ScPdCuGe2 (I-4m2)

This crystal was modelled from HfPdCuSi2 (I-4m2; itself a constructed crystal) by replacing Si by Ge, then replacing Hf by Sc.

How was it computed?
r2SCAN: meta-GGA DFT (our DFT code), gave the structure
HSE06: hybrid DFT (our DFT code), relaxed for itself
PBEsol: plane-wave DFT (our DFT code), relaxed for itself
SevenNet-l3i5: machine-learned potential, relaxed for itself

Computing times, on virtual CPUs of a shared AMD EPYC server
Method | k-points | One run
r2SCAN (our DFT code) | 10×10×10 | 69 s on 1 CPU
PBEsol (our DFT code) | 10×10×10 | 44 s on 1 CPU
LAK (VASP) | 10×10×10 | not given
r2SCAN+SOC (VASP) | 10×10×10 | not given
HSE03 (our DFT code) | 8×8×8 | 63 s on 6 CPUs
HSE06 (our DFT code) | 8×8×8 | 53 s on 6 CPUs
SevenNet-l3i5 | n/a | under 1 s on 1 CPU
One run is the wall time to compute the 5-atom cell from scratch, at fixed geometry with those k-points, plus any analysis of its bands, orbitals and charges, which differs between methods.

HSE06 tends to make a metal's bands too wide and its moments too large, so a GGA is often nearer to measurement. The density of states is a broadened average over interpolated bands, and can be 20% or more from the value at the Fermi level itself.

Where are the atoms?
The crystal is tetragonal, I-4m2 (No. 119), with a = 3.936 Å, c = 10.596 Å. Its sites are Ge 4e (0, 0, 0.3883); Cu 2d (1/2, 0, 1/4); Pd 2c (0, 1/2, 1/4); Sc 2a (0, 0, 0).

What is known of its stability?
At 0 K, r2SCAN finds no imaginary vibration at the zone centre.

What does the calculation predict?
Property | Method and value
Formation energy (eV/atom) | r2SCAN gives −0.552, HSE06 gives −0.616, PBEsol gives −0.571, SevenNet-l3i5 gives −0.523
Volume per atom (Å³) | r2SCAN gives 16.41, HSE06 gives 16.49, PBEsol gives 16.12, SevenNet-l3i5 gives 16.70
Bulk modulus (GPa) | HSE06 gives 120, PBEsol gives 125, SevenNet-l3i5 gives 111
Density of states at E_F (states/eV per atom) | r2SCAN gives 0.34, HSE06 gives 0.28, PBEsol gives 0.36
Shear modulus (GPa) | PBEsol gives 40, SevenNet-l3i5 gives 14
Debye temperature from elasticity (K) | PBEsol gives 307, SevenNet-l3i5 gives 185
Highest phonon at Γ (cm⁻¹) | r2SCAN gives 302, HSE06 gives 305, PBEsol gives 307, SevenNet-l3i5 gives 306

It has no band gap in r2SCAN. It has none in HSE03 or HSE06 either.